Relaxed crystal structures

Nb4CN2 (I4/mmm), relaxed in r2SCAN:
{"group": "I4/mmm", "cell": {"a": 4.422, "c": 8.713}, "sites": [["Nb", "4c", 0, 0.5, 0], ["Nb", "4e", 0, 0, 0.2424], ["C", "2a", 0, 0, 0], ["N", "4d", 0, 0.5, 0.25]]}

Nb4CN2 (Cmmm), relaxed in r2SCAN:
{"group": "Cmmm", "cell": {"a": 8.766, "b": 6.218, "c": 3.099}, "sites": [["Nb", "4g", 0.2509, 0, 0], ["Nb", "4j", 0, 0.2471, 0.5], ["C", "2b", 0.5, 0, 0], ["N", "4f", 0.25, 0.25, 0.5]]}

Nb4CN2 (C2/m), relaxed in r2SCAN:
{"group": "C2/m", "cell": {"a": 10.494, "b": 3.102, "c": 5.292, "beta": 99.01}, "sites": [["Nb", "4i", 0.1225, 0, 0.3762], ["Nb", "4i", 0.378, 0, 0.1274], ["C", "2d", 0.5, 0, 0.5], ["N", "4i", 0.2467, 0, 0.7487]]}

Nb4CN2 (P2/m), relaxed in r2SCAN:
{"group": "P2/m", "cell": {"a": 5.357, "b": 3.08, "c": 5.441, "beta": 108.93}, "sites": [["Nb", "2m", 0.2592, 0, 0.7569], ["Nb", "2n", 0.2386, 0.5, 0.2416], ["N", "1g", 0.5, 0, 0.5], ["C", "1e", 0.5, 0.5, 0], ["N", "1f", 0, 0.5, 0.5]]}

V4CN2 (Cmmm), relaxed in r2SCAN:
{"group": "Cmmm", "cell": {"a": 8.074, "b": 5.739, "c": 2.895}, "sites": [["V", "4g", 0.2525, 0, 0], ["V", "4j", 0, 0.254, 0.5], ["C", "2b", 0.5, 0, 0], ["N", "4f", 0.25, 0.25, 0.5]]}

Ti4ReN2 (I4/mmm), relaxed in r2SCAN:
{"group": "I4/mmm", "cell": {"a": 3.068, "c": 18.336}, "sites": [["Re", "2a", 0, 0, 0], ["Ti", "4e", 0, 0, 0.4193], ["Ti", "4e", 0, 0, 0.1967], ["N", "4e", 0, 0, 0.3081]]}

Ti2Re (I4/mmm), relaxed in r2SCAN:
{"group": "I4/mmm", "cell": {"a": 3.157, "c": 9.654}, "sites": [["Re", "2a", 0, 0, 0], ["Ti", "4e", 0, 0, 0.3491]]}

Nb4ReN2 (I4/mmm), relaxed in r2SCAN:
{"group": "I4/mmm", "cell": {"a": 3.132, "c": 19.096}, "sites": [["Re", "2a", 0, 0, 0], ["Nb", "4e", 0, 0, 0.4171], ["Nb", "4e", 0, 0, 0.1836], ["N", "4e", 0, 0, 0.3019]]}

Zr4NbN2 (I4/mmm), relaxed in PBEsol:
{"group": "I4/mmm", "cell": {"a": 3.272, "c": 20.516}, "sites": [["Nb", "2a", 0, 0, 0], ["Zr", "4e", 0, 0, 0.4151], ["Zr", "4e", 0, 0, 0.1979], ["N", "4e", 0, 0, 0.3056]]}

Zr4MoN2 (I4/mmm), relaxed in r2SCAN:
{"group": "I4/mmm", "cell": {"a": 3.308, "c": 20.103}, "sites": [["Mo", "2a", 0, 0, 0], ["Zr", "4e", 0, 0, 0.4203], ["Zr", "4e", 0, 0, 0.1961], ["N", "4e", 0, 0, 0.3065]]}

Ti4MoN2 (I4/mmm), relaxed in r2SCAN:
{"group": "I4/mmm", "cell": {"a": 3.078, "c": 18.478}, "sites": [["Mo", "2a", 0, 0, 0], ["Ti", "4e", 0, 0, 0.418], ["Ti", "4e", 0, 0, 0.197], ["N", "4e", 0, 0, 0.3072]]}

Hf4MoN2 (I4/mmm), relaxed in PBEsol:
{"group": "I4/mmm", "cell": {"a": 3.244, "c": 19.675}, "sites": [["Mo", "2a", 0, 0, 0], ["Hf", "4e", 0, 0, 0.4199], ["Hf", "4e", 0, 0, 0.1955], ["N", "4e", 0, 0, 0.3063]]}

Hf4MoN2 (I4/mmm), relaxed in r2SCAN:
{"group": "I4/mmm", "cell": {"a": 3.272, "c": 19.707}, "sites": [["Mo", "2a", 0, 0, 0], ["Hf", "4e", 0, 0, 0.4203], ["Hf", "4e", 0, 0, 0.1946], ["N", "4e", 0, 0, 0.3055]]}

Zr4RhN2 (I4/mmm), relaxed in PBEsol:
{"group": "I4/mmm", "cell": {"a": 3.243, "c": 19.891}, "sites": [["Rh", "2a", 0, 0, 0], ["Zr", "4e", 0, 0, 0.4184], ["Zr", "4e", 0, 0, 0.1965], ["N", "4e", 0, 0, 0.3077]]}

Ti4RhN2 (I4/mmm), relaxed in PBEsol:
{"group": "I4/mmm", "cell": {"a": 2.973, "c": 18.868}, "sites": [["Rh", "2a", 0, 0, 0], ["Ti", "4e", 0, 0, 0.4139], ["Ti", "4e", 0, 0, 0.199], ["N", "4e", 0, 0, 0.3075]]}

Hf4RhN2 (I4/mmm), relaxed in PBEsol:
{"group": "I4/mmm", "cell": {"a": 3.206, "c": 19.696}, "sites": [["Rh", "2a", 0, 0, 0], ["Hf", "4e", 0, 0, 0.4178], ["Hf", "4e", 0, 0, 0.1959], ["N", "4e", 0, 0, 0.3066]]}

Zr4RhN2 (I4/mmm), relaxed in r2SCAN:
{"group": "I4/mmm", "cell": {"a": 3.276, "c": 19.988}, "sites": [["Rh", "2a", 0, 0, 0], ["Zr", "4e", 0, 0, 0.4182], ["Zr", "4e", 0, 0, 0.1964], ["N", "4e", 0, 0, 0.3075]]}
